Relaxed structures from a DFT study of interstitial N in SiO2 (P3221)

They can include metastable forms, forms that only their symmetry keeps from distorting, and reference structures, such as a clean host or a free molecule. Many lattices were held, and may come from another functional. Learned potentials proposed many of the starting structures, and made any amorphous part.

A supercell with the defect (1 N, 48 O and 24 Si atoms, net moment 1 μB), relaxed in r2SCAN:
73
Lattice="0 -8.5203 -5.416 0 8.5203 -5.416 9.8384 0 -5.416" pbc="T T T"
Si 8.736 1.958 -14.35
O 8.191 0.554 -13.794
O 6.303 -1.161 -13.245
O 8.784 3.051 -13.166
Si 9.72 -4.218 -12.661
Si 7.231 -0.005 -12.613
Si 9.707 4.257 -12.614
O 8.886 -2.955 -12.095
O 6.294 1.169 -12.024
O 8.764 5.406 -11.991
O 5.72 3.665 -11.477
O 3.238 -0.578 -11.443
O 8.164 -0.552 -11.418
Si 3.766 -1.982 -10.851
Si 8.729 -1.95 -10.841
Si 6.234 2.275 -10.842
Si 8.685 6.527 -10.826
O 8.17 -4.87 -10.581
O 2.784 2.444 -10.266
O 5.243 -1.78 -10.237
O 7.69 2.51 -10.198
N 7.621 -5.98 -10.134
O 2.782 -2.487 -9.678
O 7.711 -2.462 -9.694
O 5.237 1.771 -9.672
O 7.69 6.017 -9.659
O 0.33 1.8 -9.646
Si 6.244 -2.269 -9.066
Si 3.76 1.995 -9.063
Si 1.319 -2.252 -9.041
Si 8.687 2.031 -9.021
Si 6.236 6.245 -9.001
O 0.821 -3.658 -8.442
O 5.722 -3.654 -8.417
O 3.265 0.625 -8.373
O 8.162 0.654 -8.362
O 5.729 4.858 -8.346
O 3.861 -5.417 -7.861
O 6.295 -1.156 -7.896
O 1.393 -1.14 -7.866
O 3.761 3.163 -7.945
O 8.754 3.172 -7.88
Si 4.789 -4.254 -7.238
Si 2.323 0.003 -7.214
Si 7.215 -0.012 -7.239
Si 4.703 4.266 -7.246
O 1.282 -7.416 -6.567
O 3.855 -3.105 -6.597
O 6.222 1.098 -6.611
O 1.381 1.151 -6.578
O 3.795 5.446 -6.629
O 0.861 -4.862 -6.126
O 8.135 -0.618 -6.055
O 3.25 -0.617 -6.041
O 5.52 3.571 -6.036
O 0.831 3.675 -6.038
Si 1.297 -6.252 -5.442
Si 3.771 -2.009 -5.41
Si 6.073 2.189 -5.44
Si 1.311 2.27 -5.409
O 2.77 2.499 -4.765
O 0.307 6.79 -4.777
O 5.223 -1.779 -4.744
O 0.332 -1.714 -4.745
O 2.766 -2.524 -4.251
O 5.167 1.626 -4.239
O 0.304 1.772 -4.249
Si 1.311 -2.284 -3.597
Si 3.73 1.969 -3.584
O 0.761 -3.677 -2.995
O 3.161 0.609 -2.949
O 1.374 -1.214 -2.386
Si 2.258 -0.019 -1.769

A supercell with the defect (1 N, 48 O and 24 Si atoms, net moment 1 μB), relaxed in HSE06:
73
Lattice="0 -8.5203 -5.416 0 8.5203 -5.416 9.8384 0 -5.416" pbc="T T T"
Si 8.73 1.964 -14.353
O 8.185 0.569 -13.789
O 6.309 -1.156 -13.25
O 8.793 3.058 -13.177
Si 9.729 -4.218 -12.661
Si 7.234 -0.005 -12.614
Si 9.713 4.255 -12.612
O 8.898 -2.962 -12.088
O 6.298 1.158 -12.012
O 8.772 5.393 -11.977
O 3.246 -0.587 -11.455
O 5.728 3.654 -11.488
O 8.169 -0.562 -11.431
Si 3.764 -1.986 -10.851
Si 8.725 -1.955 -10.843
Si 6.231 2.269 -10.842
Si 8.681 6.519 -10.824
O 8.16 -4.887 -10.597
O 2.77 2.441 -10.255
O 5.23 -1.777 -10.225
O 7.679 2.506 -10.189
N 7.613 -5.972 -10.133
O 2.77 -2.483 -9.69
O 7.696 -2.466 -9.711
O 0.315 1.796 -9.656
O 5.224 1.775 -9.682
O 7.673 6.018 -9.67
Si 6.241 -2.262 -9.067
Si 3.756 2.002 -9.063
Si 1.318 -2.246 -9.04
Si 8.686 2.037 -9.022
Si 6.229 6.249 -8.999
O 0.834 -3.647 -8.428
O 5.725 -3.638 -8.406
O 3.272 0.638 -8.362
O 8.17 0.669 -8.346
O 5.732 4.867 -8.337
O 3.766 3.176 -7.957
O 3.872 -5.407 -7.869
O 1.403 -1.129 -7.877
O 6.309 -1.144 -7.908
O 8.765 3.187 -7.896
Si 4.797 -4.253 -7.236
Si 2.332 0.003 -7.214
Si 7.226 -0.012 -7.237
Si 4.707 4.265 -7.247
O 1.29 -7.427 -6.558
O 3.864 -3.115 -6.584
O 1.393 1.142 -6.568
O 6.234 1.086 -6.597
O 3.804 5.438 -6.62
O 0.861 -4.877 -6.133
O 3.256 -0.629 -6.052
O 8.144 -0.632 -6.066
O 5.521 3.555 -6.049
O 0.836 3.662 -6.048
Si 1.292 -6.261 -5.441
Si 3.766 -2.015 -5.408
Si 6.071 2.182 -5.439
Si 1.311 2.264 -5.409
O 2.759 2.501 -4.753
O 0.292 6.786 -4.762
O 5.206 -1.779 -4.729
O 0.314 -1.711 -4.73
O 2.749 -2.524 -4.264
O 0.293 1.771 -4.261
O 5.157 1.628 -4.245
Si 1.305 -2.278 -3.596
Si 3.729 1.977 -3.583
O 0.762 -3.665 -2.984
O 3.165 0.623 -2.939
O 1.385 -1.206 -2.395
Si 2.266 -0.018 -1.77

A supercell with the defect (1 N, 48 O and 24 Si atoms, net moment 1 μB), relaxed in PBEsol:
73
Lattice="0 -8.5203 -5.416 0 8.5203 -5.416 9.8384 0 -5.416" pbc="T T T"
Si 8.744 1.955 -14.351
O 8.191 0.538 -13.809
O 6.288 -1.172 -13.228
O 8.77 3.043 -13.151
Si 9.7 -4.222 -12.652
Si 7.225 -0.003 -12.612
Si 9.701 4.26 -12.613
O 8.864 -2.937 -12.114
O 6.278 1.183 -12.041
O 8.749 5.424 -12.011
O 5.715 3.686 -11.457
O 3.232 -0.56 -11.423
O 8.159 -0.53 -11.397
Si 3.763 -1.979 -10.847
Si 8.729 -1.944 -10.838
Si 6.238 2.281 -10.84
Si 8.688 6.537 -10.827
O 8.207 -4.862 -10.596
O 2.808 2.455 -10.282
N 7.645 -5.963 -10.154
O 5.255 -1.773 -10.25
O 7.711 2.52 -10.214
O 2.793 -2.504 -9.66
O 7.726 -2.471 -9.672
O 5.258 1.759 -9.652
O 0.352 1.792 -9.634
O 7.708 6.007 -9.645
Si 6.242 -2.278 -9.063
Si 3.766 1.986 -9.061
Si 1.315 -2.263 -9.038
Si 8.69 2.018 -9.02
Si 6.239 6.242 -9.003
O 0.797 -3.68 -8.459
O 5.718 -3.68 -8.433
O 3.259 0.6 -8.392
O 8.156 0.625 -8.384
O 5.722 4.84 -8.369
O 6.271 -1.173 -7.873
O 3.746 3.146 -7.923
O 8.734 3.148 -7.856
O 3.841 -5.432 -7.84
O 1.373 -1.158 -7.846
Si 4.779 -4.255 -7.235
Si 2.312 0.002 -7.215
Si 7.203 -0.013 -7.239
Si 4.695 4.269 -7.247
O 1.27 -7.399 -6.587
O 3.839 -3.089 -6.615
O 6.204 1.117 -6.634
O 1.361 1.165 -6.598
O 3.775 5.459 -6.646
O 0.874 -4.834 -6.115
O 3.245 -0.593 -6.024
O 8.127 -0.594 -6.036
O 5.526 3.602 -6.02
O 0.826 3.696 -6.018
Si 1.307 -6.241 -5.444
Si 3.775 -1.999 -5.41
Si 6.08 2.203 -5.444
Si 1.315 2.275 -5.409
O 5.243 -1.762 -4.763
O 0.349 -1.706 -4.76
O 2.791 2.504 -4.783
O 0.324 6.805 -4.793
O 2.787 -2.533 -4.234
O 5.193 1.624 -4.222
O 0.324 1.758 -4.231
Si 1.316 -2.29 -3.596
Si 3.736 1.961 -3.584
O 0.765 -3.698 -3.008
O 3.166 0.583 -2.967
O 1.357 -1.225 -2.37
Si 2.253 -0.019 -1.77

A supercell with the defect (1 N, 48 O and 24 Si atoms, net moment 1 μB), relaxed in RPBE:
73
Lattice="0 -8.5203 -5.416 0 8.5203 -5.416 9.8384 0 -5.416" pbc="T T T"
Si 8.751 1.939 -14.347
O 8.205 0.51 -13.815
O 6.275 -1.18 -13.218
O 8.758 3.028 -13.138
Si 9.7 -4.215 -12.656
Si 7.221 -0.004 -12.613
Si 9.691 4.259 -12.616
O 8.855 -2.926 -12.119
O 6.269 1.194 -12.058
O 8.731 5.432 -12.026
O 3.235 -0.543 -11.417
O 8.159 -0.51 -11.385
O 5.715 3.704 -11.447
Si 3.771 -1.971 -10.851
Si 8.736 -1.929 -10.835
Si 6.243 2.288 -10.843
Si 8.689 6.542 -10.83
O 8.194 -4.856 -10.565
O 5.274 -1.764 -10.265
O 2.824 2.461 -10.297
O 7.724 2.532 -10.223
N 7.643 -5.986 -10.149
O 2.811 -2.507 -9.652
O 7.747 -2.454 -9.649
O 5.273 1.749 -9.646
O 0.37 1.785 -9.622
O 7.724 5.997 -9.634
Si 6.246 -2.278 -9.061
Si 3.771 1.98 -9.064
Si 1.321 -2.262 -9.044
Si 8.693 2.016 -9.018
Si 6.245 6.233 -9.001
O 0.8 -3.689 -8.474
O 5.72 -3.693 -8.445
O 3.263 0.584 -8.404
O 8.155 0.612 -8.392
O 5.731 4.821 -8.371
O 6.248 -1.177 -7.859
O 3.733 3.139 -7.916
O 3.83 -5.442 -7.83
O 1.361 -1.161 -7.839
O 8.724 3.147 -7.846
Si 4.773 -4.255 -7.237
Si 2.309 0.003 -7.215
Si 7.192 -0.011 -7.239
Si 4.69 4.266 -7.245
O 6.184 1.128 -6.652
O 3.765 5.468 -6.659
O 1.253 -7.393 -6.597
O 3.823 -3.082 -6.628
O 1.352 1.175 -6.61
O 0.879 -4.817 -6.109
O 3.246 -0.58 -6.012
O 8.12 -0.577 -6.023
O 5.514 3.611 -5.999
O 0.823 3.714 -6.01
Si 1.311 -6.235 -5.446
Si 3.778 -1.996 -5.411
Si 6.073 2.199 -5.44
Si 1.316 2.284 -5.41
O 5.258 -1.762 -4.774
O 0.37 -1.691 -4.772
O 2.8 2.519 -4.792
O 0.338 6.814 -4.81
O 2.802 -2.543 -4.223
O 5.195 1.601 -4.215
O 0.336 1.752 -4.222
Si 1.32 -2.296 -3.596
Si 3.733 1.953 -3.585
O 0.759 -3.714 -3.024
O 3.152 0.567 -2.983
O 1.341 -1.238 -2.355
Si 2.241 -0.02 -1.77
